Relaxed structures from a DFT study of S on Si's site at the triple Shockley stacking fault (5,3) on (0001) in SiC (P63mc); 4H polytype

They can include metastable forms, forms that only their symmetry keeps from distorting, and reference structures, such as a clean host or a free molecule. Many lattices were held, and may come from another functional. Learned potentials proposed many of the starting structures, and made any amorphous part.

A periodic cell with the fault and a point defect at one site (144 C, 1 S and 143 Si atoms), relaxed in r2SCAN:
288
Lattice="9.2277 -5.3276 0 0 10.6552 0 -1.538 -0.8879 30.1988" pbc="T T T"
Si 7.682 -2.669 0.009
Si 3.07 -0.006 0.01
Si 6.146 -0.005 0.009
Si 9.221 -0.006 0.009
Si 1.532 2.658 0.01
Si 4.607 2.658 0.009
Si 7.683 2.658 0.01
Si 3.07 5.322 0.009
Si 6.145 5.322 0.01
Si 9.221 5.321 0.01
Si 1.532 7.984 0.009
Si 4.607 7.986 0.009
C 4.61 -2.668 1.901
C 7.685 -2.668 1.901
C -0.004 -0.005 1.901
C 3.072 -0.005 1.901
C 6.148 -0.004 1.901
C 1.534 2.659 1.901
C 4.61 2.659 1.901
C 7.686 2.659 1.901
C -0.004 5.323 1.901
C 3.072 5.323 1.901
C 6.148 5.323 1.901
C 1.534 7.986 1.901
Si 6.148 -3.556 2.527
Si 1.534 -0.893 2.527
Si 4.61 -0.892 2.527
Si 7.686 -0.892 2.527
Si -0.004 1.772 2.527
Si 3.072 1.771 2.527
Si 6.148 1.771 2.527
Si 1.535 4.435 2.527
Si 4.61 4.435 2.527
Si 7.686 4.435 2.527
Si -0.003 7.099 2.527
Si 3.072 7.099 2.527
C 6.151 -3.555 4.412
C 1.537 -0.891 4.412
C 4.613 -0.891 4.412
C 7.689 -0.891 4.412
C -0.001 1.773 4.412
C 3.075 1.773 4.412
C 6.151 1.773 4.412
C 1.537 4.437 4.412
C 4.613 4.437 4.412
C 7.689 4.437 4.412
C -0.001 7.1 4.412
C 3.075 7.1 4.412
Si 7.689 -4.442 5.045
Si 3.075 -1.779 5.045
Si 6.151 -1.779 5.045
Si 1.537 0.885 5.045
Si 4.613 0.885 5.045
Si 7.689 0.885 5.045
Si -0.001 3.549 5.045
Si 3.076 3.549 5.045
Si 6.151 3.549 5.045
Si 1.537 6.213 5.045
Si 4.613 6.213 5.045
Si -0.001 8.876 5.045
C 7.691 -4.441 6.937
C 3.077 -1.777 6.937
C 6.153 -1.777 6.936
C 1.539 0.886 6.937
C 4.615 0.887 6.936
C 7.691 0.886 6.937
C 0.002 3.55 6.937
C 3.078 3.55 6.936
C 6.154 3.551 6.936
C 1.54 6.214 6.936
C 4.615 6.214 6.937
C 0.002 8.878 6.936
Si 6.154 -3.552 7.563
Si 1.54 -0.889 7.563
Si 4.616 -0.888 7.562
Si 7.692 -0.889 7.563
Si 0.002 1.775 7.563
Si 3.078 1.775 7.563
Si 6.154 1.775 7.562
Si 1.54 4.438 7.562
Si 4.616 4.439 7.563
Si 7.692 4.439 7.563
Si 0.002 7.102 7.563
Si 3.078 7.102 7.563
C 6.156 -3.55 9.449
C 1.542 -0.888 9.45
C 4.618 -0.886 9.447
C 7.694 -0.887 9.449
C 0.004 1.776 9.45
C 3.08 1.776 9.449
C 6.156 1.777 9.448
C 1.543 4.44 9.448
C 4.619 4.44 9.448
C 7.695 4.441 9.448
C 0.005 7.104 9.448
C 3.08 7.104 9.449
Si 4.619 -2.661 10.075
Si 7.694 -2.662 10.078
Si 0.005 0.001 10.079
Si 3.08 0.001 10.077
Si 6.157 0.002 10.076
Si 1.543 2.664 10.077
Si 4.619 2.665 10.076
Si 7.696 2.665 10.076
Si 0.006 5.327 10.075
Si 3.081 5.328 10.076
Si 6.158 5.329 10.076
Si 1.543 7.992 10.078
C 4.621 -2.657 11.961
C 7.696 -2.661 11.966
C 0.008 0.003 11.967
C 3.082 0.003 11.964
C 6.159 0.004 11.962
C 1.545 2.666 11.964
C 4.621 2.667 11.962
C 7.699 2.667 11.961
C 0.01 5.328 11.961
C 3.085 5.33 11.963
C 6.16 5.332 11.961
C 1.545 7.993 11.966
Si 7.697 -4.436 12.594
Si 3.083 -1.772 12.592
Si 6.158 -1.77 12.592
Si 1.546 0.891 12.595
Si 4.62 0.892 12.591
Si 7.702 0.89 12.585
Si 0.008 3.554 12.592
Si 3.084 3.553 12.591
Si 6.161 3.556 12.588
Si 1.547 6.216 12.592
Si 4.623 6.223 12.585
Si 0.008 8.882 12.594
C 7.7 -4.435 14.483
C 3.084 -1.77 14.481
C 6.159 -1.766 14.482
C 1.551 0.894 14.486
C 4.624 0.893 14.477
C 7.709 0.89 14.465
C 0.01 3.554 14.481
C 3.087 3.556 14.477
C 6.162 3.557 14.471
C 1.551 6.216 14.482
C 4.626 6.23 14.466
C 0.01 8.884 14.483
Si 6.161 -3.543 15.105
Si 1.547 -0.882 15.11
Si 4.62 -0.879 15.108
Si 7.701 -0.88 15.104
Si 0.011 1.779 15.11
Si 3.093 1.785 15.112
Si 6.172 1.775 15.091
Si 1.55 4.438 15.107
Si 7.696 4.442 15.108
Si 4.624 4.456 15.091
Si 0.013 7.105 15.105
Si 3.089 7.108 15.104
C 6.165 -3.538 16.991
C 1.552 -0.878 17.005
C 4.617 -0.877 17.005
C 7.703 -0.881 16.992
C 0.017 1.781 17.006
C 3.113 1.796 17.013
C 6.185 1.767 16.954
C 1.55 4.435 17.005
C 7.696 4.442 16.995
C 4.623 4.472 16.954
C 0.019 7.107 16.991
C 3.089 7.111 16.992
Si 4.624 -2.655 17.62
Si 7.7 -2.653 17.623
Si 0.002 0 17.626
Si 3.086 0.029 17.614
Si 6.164 0.016 17.615
Si 1.569 2.656 17.614
Si 4.699 2.712 17.623
Si 7.7 2.663 17.629
Si 0.014 5.33 17.62
Si 3.096 5.329 17.615
Si 6.157 5.335 17.628
Si 1.553 7.993 17.623
C 4.941 2.852 19.372
C 4.611 -2.631 19.515
C 7.694 -2.638 19.517
C -0.006 -0.005 19.521
C 6.165 0.019 19.51
C 7.772 2.652 19.52
C 0.028 5.307 19.515
C 3.1 5.328 19.51
C 6.183 5.403 19.52
C 1.563 7.98 19.517
C 3.015 -0.006 19.559
C 1.503 2.613 19.559
Si 6.161 -3.512 20.141
Si 4.64 -0.863 20.148
Si 7.7 -0.876 20.138
Si 6.194 1.818 20.102
Si 1.573 4.448 20.148
Si 7.682 4.434 20.131
Si 4.672 4.454 20.102
Si 0.04 7.089 20.141
Si 3.093 7.105 20.138
Si 1.491 -0.924 20.162
S 2.874 1.658 20.239
Si -0.053 1.751 20.162
C 6.138 -3.547 22.031
C 1.514 -0.911 22.041
C 4.604 -0.889 22.026
C 7.683 -0.891 22.027
C 2.994 1.727 22.039
C -0.031 1.765 22.041
C 6.144 1.774 22.01
C 1.533 4.43 22.026
C 4.61 4.432 22.01
C 7.677 4.431 22.027
C -0.002 7.088 22.031
C 3.071 7.097 22.027
Si 4.624 0.878 22.635
Si 7.679 0.884 22.648
Si 6.139 3.543 22.646
Si 3.073 3.564 22.636
Si 4.606 6.207 22.648
Si 7.662 -4.451 22.66
Si 3.064 -1.787 22.655
Si 6.146 -1.78 22.656
Si 1.47 0.847 22.683
Si -0.015 3.545 22.655
Si 1.533 6.211 22.657
Si -0.023 8.859 22.661
C 7.672 -4.45 24.546
C 3.065 -1.785 24.54
C 6.139 -1.781 24.541
C 4.59 0.886 24.522
C 7.676 0.88 24.537
C -0.012 3.544 24.54
C 3.064 3.53 24.523
C 6.14 3.543 24.538
C 1.528 6.204 24.541
C 4.602 6.205 24.538
C -0.016 8.867 24.546
C 1.512 0.871 24.556
Si 4.602 -2.674 25.171
Si 7.677 -2.672 25.173
Si -0.024 -0.015 25.185
Si 3.06 -0.011 25.171
Si 6.137 -0.006 25.166
Si 1.522 2.652 25.171
Si 4.604 2.656 25.166
Si 7.674 2.654 25.174
Si -0.013 5.32 25.171
Si 3.065 5.315 25.166
Si 6.137 5.317 25.174
Si 1.526 7.981 25.173
C 4.604 -2.673 27.063
C 7.68 -2.671 27.065
C -0.014 -0.01 27.072
C 3.066 -0.008 27.062
C 6.138 -0.006 27.059
C 1.528 2.656 27.062
C 4.603 2.655 27.06
C 7.678 2.655 27.066
C -0.011 5.32 27.063
C 3.066 5.316 27.059
C 6.141 5.319 27.066
C 1.528 7.983 27.065
Si 7.678 -4.447 27.693
Si 3.067 -1.784 27.69
Si 6.141 -1.783 27.688
Si 1.527 0.88 27.69
Si 4.603 0.881 27.689
Si 7.679 0.881 27.689
Si -0.01 3.545 27.689
Si 3.067 3.543 27.689
Si 6.141 3.544 27.69
Si 1.529 6.207 27.688
Si 4.604 6.206 27.689
Si -0.011 8.869 27.693
C 7.682 -4.445 29.577
C 3.069 -1.782 29.575
C 6.145 -1.781 29.574
C 1.531 0.882 29.575
C 4.607 0.882 29.575
C 7.682 0.881 29.575
C -0.006 3.546 29.575
C 3.069 3.545 29.575
C 6.144 3.545 29.575
C 1.532 6.209 29.574
C 4.606 6.209 29.575
C -0.007 8.872 29.577

A periodic cell with the fault and a point defect at one site (144 C, 1 S and 143 Si atoms), relaxed in r2SCAN:
288
Lattice="9.2277 -5.3276 0 0 10.6552 0 -1.538 -0.8879 30.1988" pbc="T T T"
Si 7.685 -2.665 0.007
Si 3.072 -0.002 0.007
Si 6.148 -0.002 0.007
Si 9.224 -0.002 0.007
Si 1.534 2.662 0.007
Si 4.61 2.662 0.007
Si 7.686 2.662 0.007
Si 3.072 5.325 0.007
Si 6.148 5.326 0.007
Si 9.223 5.326 0.007
Si 1.534 7.989 0.007
Si 4.61 7.99 0.007
C 4.611 -2.665 1.899
C 7.687 -2.665 1.899
C -0.003 -0.001 1.899
C 3.074 -0.001 1.899
C 6.149 -0.001 1.899
C 1.536 2.663 1.899
C 4.612 2.663 1.899
C 7.687 2.663 1.899
C -0.002 5.326 1.899
C 3.074 5.326 1.899
C 6.149 5.327 1.899
C 1.536 7.99 1.899
Si 6.149 -3.553 2.525
Si 1.536 -0.889 2.524
Si 4.612 -0.889 2.524
Si 7.688 -0.889 2.525
Si -0.002 1.775 2.524
Si 3.074 1.775 2.525
Si 6.15 1.775 2.525
Si 1.536 4.439 2.524
Si 4.612 4.439 2.525
Si 7.688 4.439 2.525
Si -0.002 7.102 2.525
Si 3.074 7.102 2.525
C 6.151 -3.552 4.41
C 1.537 -0.889 4.41
C 4.613 -0.888 4.41
C 7.689 -0.888 4.41
C -0.001 1.775 4.41
C 3.075 1.775 4.41
C 6.151 1.775 4.41
C 1.537 4.439 4.41
C 4.613 4.439 4.41
C 7.689 4.439 4.41
C -0.001 7.103 4.41
C 3.075 7.103 4.41
Si 7.689 -4.44 5.043
Si 3.075 -1.776 5.043
Si 6.151 -1.776 5.043
Si 1.537 0.887 5.043
Si 4.613 0.888 5.043
Si 7.689 0.888 5.043
Si -0.001 3.551 5.043
Si 3.075 3.551 5.043
Si 6.151 3.551 5.043
Si 1.538 6.215 5.043
Si 4.613 6.215 5.043
Si -0.001 8.879 5.043
C 7.691 -4.439 6.935
C 3.077 -1.776 6.935
C 6.153 -1.776 6.934
C 1.539 0.888 6.935
C 4.615 0.888 6.934
C 7.691 0.888 6.935
C 0.001 3.552 6.935
C 3.077 3.552 6.934
C 6.153 3.552 6.935
C 1.539 6.216 6.934
C 4.615 6.216 6.935
C 0.001 8.88 6.935
Si 6.153 -3.551 7.56
Si 1.539 -0.888 7.56
Si 4.615 -0.887 7.56
Si 7.691 -0.888 7.56
Si 0.001 1.776 7.561
Si 3.077 1.776 7.56
Si 6.153 1.776 7.56
Si 1.54 4.44 7.56
Si 4.615 4.44 7.56
Si 7.691 4.44 7.56
Si 0.002 7.104 7.56
Si 3.077 7.104 7.56
C 6.155 -3.55 9.446
C 1.541 -0.887 9.447
C 4.617 -0.886 9.446
C 7.693 -0.887 9.447
C 0.003 1.777 9.447
C 3.079 1.777 9.447
C 6.155 1.777 9.446
C 1.542 4.44 9.446
C 4.617 4.441 9.446
C 7.693 4.441 9.447
C 0.003 7.104 9.446
C 3.079 7.104 9.447
Si 4.617 -2.662 10.074
Si 7.693 -2.663 10.075
Si 0.004 0.001 10.075
Si 3.079 0.001 10.075
Si 6.155 0.001 10.074
Si 1.541 2.665 10.075
Si 4.617 2.665 10.074
Si 7.694 2.665 10.074
Si 0.004 5.328 10.073
Si 3.08 5.329 10.074
Si 6.156 5.329 10.074
Si 1.541 7.992 10.075
C 4.618 -2.66 11.96
C 7.694 -2.662 11.962
C 0.005 0.002 11.963
C 3.08 0.002 11.962
C 6.157 0.002 11.961
C 1.543 2.665 11.962
C 4.619 2.666 11.96
C 7.696 2.666 11.961
C 0.006 5.328 11.96
C 3.082 5.329 11.961
C 6.157 5.33 11.961
C 1.543 7.993 11.963
Si 7.695 -4.438 12.59
Si 3.081 -1.774 12.589
Si 6.156 -1.773 12.588
Si 1.544 0.89 12.591
Si 4.619 0.89 12.588
Si 7.697 0.889 12.586
Si 0.005 3.553 12.589
Si 3.082 3.553 12.588
Si 6.158 3.554 12.588
Si 1.544 6.216 12.588
Si 4.62 6.219 12.586
Si 0.005 8.881 12.59
C 7.697 -4.437 14.479
C 3.082 -1.773 14.477
C 6.158 -1.771 14.477
C 1.547 0.892 14.481
C 4.621 0.891 14.475
C 7.7 0.889 14.47
C 0.007 3.553 14.477
C 3.083 3.554 14.475
C 6.158 3.554 14.471
C 1.546 6.217 14.477
C 4.622 6.222 14.47
C 0.007 8.882 14.479
Si 6.158 -3.548 15.103
Si 1.545 -0.885 15.105
Si 4.62 -0.883 15.101
Si 7.697 -0.884 15.102
Si 0.007 1.778 15.105
Si 3.088 1.782 15.106
Si 6.163 1.777 15.1
Si 1.546 4.44 15.101
Si 4.622 4.447 15.1
Si 7.693 4.44 15.104
Si 0.008 7.105 15.103
Si 3.084 7.106 15.102
C 6.16 -3.544 16.989
C 1.55 -0.881 16.999
C 4.619 -0.881 16.994
C 7.699 -0.884 16.989
C 0.013 1.781 16.999
C 3.101 1.789 17
C 6.169 1.774 16.972
C 1.548 4.439 16.994
C 7.694 4.441 16.989
C 4.621 4.453 16.972
C 0.012 7.105 16.989
C 3.084 7.107 16.989
Si 4.62 -2.658 17.617
Si 7.695 -2.657 17.623
Si 0 -0.001 17.621
Si 3.088 0.023 17.601
Si 6.163 0.012 17.617
Si 1.566 2.661 17.601
Si 7.696 2.662 17.624
Si 0.01 5.328 17.617
Si 3.093 5.329 17.618
Si 6.155 5.332 17.624
Si 1.547 7.991 17.623
Si 4.658 2.688 17.653
C 7.685 -2.651 19.515
C 4.607 -2.637 19.511
C -0.01 -0.006 19.51
C 3.046 -0.027 19.527
C 6.168 0.014 19.51
C 1.501 2.65 19.527
C 7.732 2.654 19.516
C 4.766 2.751 19.452
C 0.021 5.307 19.511
C 3.097 5.333 19.51
C 6.165 5.368 19.516
C 1.547 7.979 19.515
Si 6.152 -3.533 20.136
Si 4.649 -0.868 20.144
Si 7.698 -0.884 20.137
Si 6.151 1.809 20.112
Si 4.643 4.421 20.112
Si 7.68 4.433 20.13
Si 1.573 4.459 20.144
Si 0.017 7.093 20.136
Si 3.085 7.107 20.137
Si 1.497 -0.914 20.157
Si -0.042 1.752 20.157
S 2.66 1.535 20.32
C 6.144 -3.546 22.025
C 1.526 -0.908 22.037
C 4.61 -0.884 22.022
C 7.689 -0.888 22.024
C -0.023 1.774 22.037
C 6.157 1.777 22.015
C 1.54 4.433 22.022
C 4.618 4.442 22.015
C 7.684 4.436 22.024
C 0.001 7.093 22.025
C 3.076 7.102 22.024
C 3.039 1.754 22.063
Si 4.643 0.884 22.639
Si 7.688 0.887 22.646
Si 6.146 3.548 22.646
Si 3.088 3.578 22.639
Si 4.612 6.213 22.646
Si 7.671 -4.445 22.657
Si 3.07 -1.783 22.653
Si 6.153 -1.777 22.652
Si 1.488 0.858 22.667
Si -0.009 3.549 22.653
Si 1.538 6.216 22.652
Si -0.013 8.865 22.657
C 7.678 -4.445 24.543
C 3.071 -1.78 24.538
C 6.145 -1.778 24.537
C 1.518 0.876 24.55
C 4.598 0.888 24.525
C 7.682 0.884 24.536
C -0.006 3.549 24.538
C 3.068 3.537 24.525
C 6.145 3.548 24.537
C 1.533 6.21 24.537
C 4.607 6.211 24.536
C -0.011 8.872 24.543
Si 4.608 -2.669 25.169
Si 7.683 -2.668 25.17
Si -0.016 -0.009 25.179
Si 3.063 -0.005 25.168
Si 6.144 -0.003 25.165
Si 1.527 2.655 25.168
Si 4.609 2.661 25.165
Si 7.68 2.658 25.171
Si -0.007 5.324 25.169
Si 3.07 5.322 25.165
Si 6.142 5.322 25.171
Si 1.531 7.987 25.17
C 4.608 -2.668 27.061
C 7.684 -2.667 27.062
C -0.009 -0.005 27.069
C 3.07 -0.003 27.06
C 6.143 -0.002 27.058
C 1.532 2.66 27.06
C 4.607 2.66 27.059
C 7.683 2.66 27.063
C -0.007 5.325 27.061
C 3.07 5.321 27.058
C 6.145 5.324 27.063
C 1.532 7.988 27.062
Si 7.682 -4.443 27.69
Si 3.07 -1.779 27.687
Si 6.145 -1.779 27.686
Si 1.531 0.884 27.687
Si 4.607 0.885 27.686
Si 7.683 0.885 27.687
Si -0.006 3.549 27.687
Si 3.07 3.547 27.686
Si 6.145 3.548 27.687
Si 1.532 6.212 27.686
Si 4.608 6.211 27.687
Si -0.007 8.874 27.69
C 7.685 -4.441 29.575
C 3.072 -1.778 29.573
C 6.147 -1.777 29.572
C 1.534 0.886 29.573
C 4.61 0.886 29.573
C 7.685 0.885 29.573
C -0.004 3.55 29.573
C 3.072 3.549 29.573
C 6.147 3.549 29.573
C 1.534 6.213 29.572
C 4.609 6.213 29.573
C -0.004 8.876 29.575

A periodic cell with the fault and a point defect at one site (144 C, 1 S and 143 Si atoms), relaxed in r2SCAN:
288
Lattice="9.2277 -5.3276 0 0 10.6552 0 -1.538 -0.8879 30.1988" pbc="T T T"
Si 9.218 -5.315 0.005
Si 7.684 -2.665 0.012
Si 6.153 -0.001 0.008
Si 9.226 0.005 0.012
Si 1.496 2.687 0.043
Si 7.686 2.67 0.01
Si 3.06 5.329 0.005
Si 6.143 5.328 0.005
Si 1.533 7.998 0.005
Si 4.606 7.991 0.01
C 1.389 2.75 1.842
C 4.606 -2.675 1.903
C 7.648 -2.673 1.903
C -0.016 0.014 1.898
C 3.105 -0.027 1.912
C 6.162 -0.006 1.898
C 4.653 2.653 1.912
C 7.696 2.677 1.903
C 3.056 5.334 1.898
C 6.132 5.308 1.899
C -0.012 5.369 1.903
C 1.545 8.019 1.899
Si 6.135 -3.562 2.524
Si 1.504 -0.868 2.531
Si 4.654 -0.913 2.544
Si 7.7 -0.893 2.517
Si 0.003 1.81 2.499
Si 6.194 1.753 2.544
Si 1.51 4.42 2.499
Si 7.682 4.445 2.524
Si 4.579 4.46 2.531
Si 0.001 7.123 2.524
Si 3.068 7.108 2.524
S 3.506 1.528 2.71
C 6.15 -3.561 4.413
C 1.542 -0.882 4.409
C 4.626 -0.906 4.425
C 7.694 -0.89 4.411
C -0.006 1.778 4.402
C 3.111 1.756 4.447
C 6.174 1.776 4.425
C 1.533 4.444 4.402
C 4.611 4.434 4.409
C 7.69 4.441 4.412
C 0.008 7.111 4.413
C 3.076 7.103 4.412
Si 7.691 -4.44 5.038
Si 3.082 -1.781 5.046
Si 6.164 -1.789 5.049
Si 1.51 0.886 5.029
Si 7.708 0.884 5.049
Si 0.004 3.549 5.037
Si 6.16 3.55 5.046
Si 3.064 3.578 5.029
Si 1.539 6.215 5.038
Si 4.613 6.217 5.045
Si -0.001 8.88 5.044
Si 4.662 0.861 5.062
C 7.697 -4.443 6.934
C 3.082 -1.779 6.937
C 6.161 -1.783 6.94
C 1.552 0.889 6.92
C 4.633 0.877 6.949
C 7.701 0.884 6.94
C 0.005 3.549 6.933
C 3.081 3.539 6.92
C 6.157 3.548 6.938
C 1.545 6.211 6.934
C 4.618 6.21 6.936
C 0.007 8.879 6.936
Si 6.159 -3.558 7.562
Si 1.546 -0.89 7.557
Si 4.624 -0.897 7.568
Si 7.698 -0.893 7.563
Si 0.007 1.775 7.556
Si 3.09 1.768 7.558
Si 6.164 1.772 7.568
Si 1.542 4.434 7.556
Si 4.619 4.434 7.557
Si 7.696 4.438 7.562
Si 0.009 7.101 7.562
Si 3.08 7.099 7.562
C 6.157 -3.556 9.449
C 1.544 -0.888 9.445
C 7.696 -0.891 9.449
C 0.007 1.772 9.443
C 3.082 1.773 9.444
C 1.545 4.436 9.443
C 4.617 4.436 9.445
C 7.695 4.437 9.448
C 0.007 7.102 9.449
C 3.081 7.101 9.448
C 4.62 -0.893 9.452
C 6.16 1.774 9.452
Si 4.62 -2.668 10.078
Si 7.696 -2.667 10.074
Si 0.005 -0.002 10.074
Si 3.082 -0.003 10.075
Si 6.159 -0.003 10.077
Si 1.544 2.661 10.073
Si 4.62 2.661 10.075
Si 7.697 2.662 10.078
Si 0.007 5.325 10.074
Si 3.081 5.325 10.074
Si 6.156 5.324 10.075
Si 1.544 7.99 10.075
C 4.618 -2.667 11.964
C 7.695 -2.667 11.962
C 0.005 -0.002 11.962
C 3.08 -0.002 11.962
C 6.157 -0.002 11.964
C 1.543 2.662 11.961
C 4.618 2.662 11.962
C 7.695 2.662 11.964
C 0.005 5.326 11.961
C 3.08 5.326 11.961
C 6.155 5.325 11.962
C 1.543 7.991 11.962
Si 7.694 -4.442 12.589
Si 3.08 -1.777 12.59
Si 6.156 -1.778 12.59
Si 1.542 0.886 12.589
Si 4.618 0.886 12.59
Si 7.695 0.886 12.59
Si 0.004 3.55 12.589
Si 3.08 3.55 12.589
Si 6.156 3.55 12.59
Si 1.542 6.214 12.589
Si 4.618 6.213 12.59
Si 0.005 8.878 12.59
C 7.692 -4.441 14.476
C 3.079 -1.777 14.477
C 6.155 -1.777 14.477
C 1.541 0.887 14.476
C 4.617 0.887 14.477
C 7.693 0.887 14.477
C 0.003 3.551 14.476
C 3.079 3.551 14.476
C 6.155 3.55 14.477
C 1.541 6.215 14.476
C 4.617 6.214 14.477
C 0.003 8.878 14.477
Si 6.154 -3.553 15.104
Si 1.541 -0.889 15.104
Si 4.617 -0.889 15.104
Si 7.692 -0.889 15.104
Si 0.002 1.775 15.103
Si 3.079 1.775 15.103
Si 6.155 1.775 15.104
Si 1.54 4.439 15.103
Si 4.616 4.438 15.104
Si 7.692 4.439 15.104
Si 0.003 7.103 15.104
Si 3.078 7.103 15.104
C 6.153 -3.552 16.99
C 1.539 -0.888 16.99
C 4.615 -0.888 16.99
C 7.691 -0.888 16.99
C 0.001 1.776 16.99
C 3.077 1.776 16.99
C 6.153 1.775 16.99
C 1.539 4.439 16.99
C 4.615 4.439 16.99
C 7.691 4.439 16.99
C 0.001 7.103 16.99
C 3.077 7.103 16.99
Si 4.615 -2.664 17.622
Si 7.69 -2.664 17.622
Si 0.001 0 17.622
Si 3.077 0 17.622
Si 6.152 0 17.622
Si 1.539 2.664 17.621
Si 4.615 2.664 17.622
Si 7.69 2.664 17.622
Si 0.001 5.327 17.622
Si 3.076 5.327 17.622
Si 6.152 5.327 17.622
Si 1.539 7.991 17.622
C 4.612 -2.663 19.513
C 7.688 -2.663 19.514
C -0.002 0 19.514
C 3.074 0 19.513
C 6.15 0 19.513
C 1.536 2.664 19.513
C 4.612 2.664 19.513
C 7.688 2.664 19.513
C -0.002 5.328 19.514
C 3.074 5.328 19.513
C 6.15 5.328 19.514
C 1.536 7.992 19.513
Si 6.15 -3.551 20.139
Si 1.536 -0.887 20.139
Si 4.612 -0.887 20.139
Si 7.688 -0.888 20.139
Si -0.002 1.776 20.139
Si 3.074 1.776 20.139
Si 6.15 1.776 20.139
Si 1.536 4.44 20.139
Si 4.612 4.44 20.139
Si 7.688 4.44 20.139
Si -0.002 7.104 20.139
Si 3.074 7.104 20.139
C 6.148 -3.551 22.025
C 1.534 -0.887 22.025
C 4.61 -0.887 22.025
C 7.685 -0.887 22.025
C -0.004 1.776 22.025
C 3.072 1.777 22.025
C 6.147 1.776 22.025
C 1.534 4.441 22.025
C 4.61 4.441 22.025
C 7.685 4.44 22.025
C -0.004 7.104 22.025
C 3.072 7.105 22.025
Si 7.685 -4.439 22.652
Si 3.072 -1.775 22.653
Si 6.147 -1.775 22.653
Si 1.534 0.889 22.652
Si 4.609 0.889 22.653
Si 7.685 0.889 22.652
Si -0.004 3.553 22.652
Si 3.072 3.553 22.653
Si 6.147 3.552 22.652
Si 1.534 6.217 22.652
Si 4.609 6.217 22.652
Si -0.005 8.88 22.653
C 7.684 -4.439 24.538
C 3.071 -1.774 24.54
C 6.146 -1.774 24.539
C 1.533 0.889 24.539
C 4.608 0.889 24.54
C 7.683 0.89 24.538
C -0.005 3.553 24.538
C 3.071 3.553 24.539
C 6.146 3.552 24.538
C 1.533 6.218 24.538
C 4.607 6.218 24.538
C -0.005 8.881 24.539
Si 4.608 -2.662 25.172
Si 7.684 -2.662 25.17
Si -0.005 0.002 25.171
Si 3.07 0.002 25.173
Si 6.146 0.002 25.172
Si 1.532 2.665 25.171
Si 4.608 2.665 25.171
Si 7.684 2.666 25.171
Si -0.006 5.331 25.169
Si 3.07 5.329 25.171
Si 6.145 5.329 25.169
Si 1.533 7.993 25.171
C 4.607 -2.661 27.066
C 7.684 -2.661 27.059
C -0.007 0.003 27.063
C 3.067 0.004 27.068
C 6.145 0.003 27.066
C 1.531 2.666 27.063
C 4.607 2.665 27.064
C 7.684 2.668 27.064
C -0.007 5.334 27.057
C 3.068 5.329 27.064
C 6.142 5.329 27.057
C 1.532 7.995 27.064
Si 7.679 -4.438 27.686
Si 3.069 -1.773 27.691
Si 6.148 -1.775 27.69
Si 1.526 0.894 27.692
Si 4.607 0.891 27.691
Si 7.684 0.892 27.689
Si -0.008 3.559 27.686
Si 3.068 3.553 27.687
Si 6.145 3.556 27.688
Si 1.53 6.218 27.688
Si 4.606 6.217 27.689
Si -0.006 8.884 27.687
C 7.674 -4.442 29.558
C 3.066 -1.769 29.584
C 6.149 -1.774 29.574
C 1.515 0.901 29.586
C 4.602 0.893 29.584
C 7.683 0.896 29.574
C -0.006 3.565 29.558
C 3.067 3.551 29.579
C 6.144 3.555 29.575
C 1.531 6.22 29.575
C 4.603 6.217 29.574
C -0.004 8.887 29.579
Si 1.526 -0.865 30.186
Si 3.05 1.774 30.186
